Relaxed structures: P-3m1 Ge2Sb2Te5(0001) on R-3m Ge4As2Te7(0001)

1 cell of Ge2Sb2Te5(0001) on 1 of Ge4As2Te7(0001), with [1-210] along [1-210]; the film is strained by −2.4% and −2.4% in the plane and +2.4% along its normal. The learned potential PET-MAD placed the film on the substrate, for up to three pairs of terminations. DFT then relaxed up to 6 Å on each side of the interface, with the rest of the substrate held and the rest of the film rigid, and the same atoms of each slab alone.

The interface (2 As, 8 Ge, 4 Sb and 17 Te atoms), relaxed in r2SCAN+rVV10:
31
Lattice="4.1423 0 0 -2.0711 3.5873 0 0 0 69.12" pbc="T T F"
Te 0.001 0.001 6.551
As 0.001 2.392 8.088
Te 2.075 1.198 9.924
Ge 0 0 11.588
Te 0 2.392 13.384
Ge 2.071 1.196 15.097
Te 0 0 16.858
Ge 0 2.392 18.618
Te 2.071 1.196 20.331
Ge 0 0 22.127
Te -0.004 2.396 23.798
As 2.07 1.197 25.634
Te 4.13 0.01 27.166
Te -0.037 2.412 30.284
Sb 2.035 1.213 32.035
Te 4.099 0.015 34.096
Ge -0.038 2.405 35.789
Te 2.03 1.211 37.546
Ge 4.104 0.014 39.303
Te -0.04 2.406 41.001
Sb 2.033 1.211 43.079
Te 4.102 0.015 44.826
Te -0.041 2.406 48.018
Sb 2.032 1.21 49.765
Te 4.102 0.014 51.843
Ge -0.038 2.405 53.541
Te 2.03 1.211 55.298
Ge 4.104 0.014 57.055
Te -0.041 2.409 58.75
Sb 2.032 1.218 60.817
Te 4.101 0.019 62.569

The strained slab of P-3m1 Ge2Sb2Te5(0001) alone (4 Ge, 4 Sb and 10 Te atoms), relaxed in r2SCAN+rVV10:
18
Lattice="4.1423 0 0 -2.0711 3.5873 0 0 0 46.08" pbc="T T F"
Te -0.043 2.409 6.893
Sb 2.034 1.213 8.644
Te 4.103 0.016 10.713
Ge -0.038 2.405 12.407
Te 2.03 1.211 14.164
Ge 4.104 0.014 15.921
Te -0.04 2.406 17.619
Sb 2.033 1.211 19.697
Te 4.102 0.015 21.444
Te -0.041 2.406 24.636
Sb 2.032 1.21 26.383
Te 4.102 0.014 28.461
Ge -0.038 2.405 30.159
Te 2.03 1.211 31.916
Ge 4.104 0.014 33.673
Te -0.041 2.409 35.368
Sb 2.032 1.218 37.435
Te 4.101 0.019 39.187
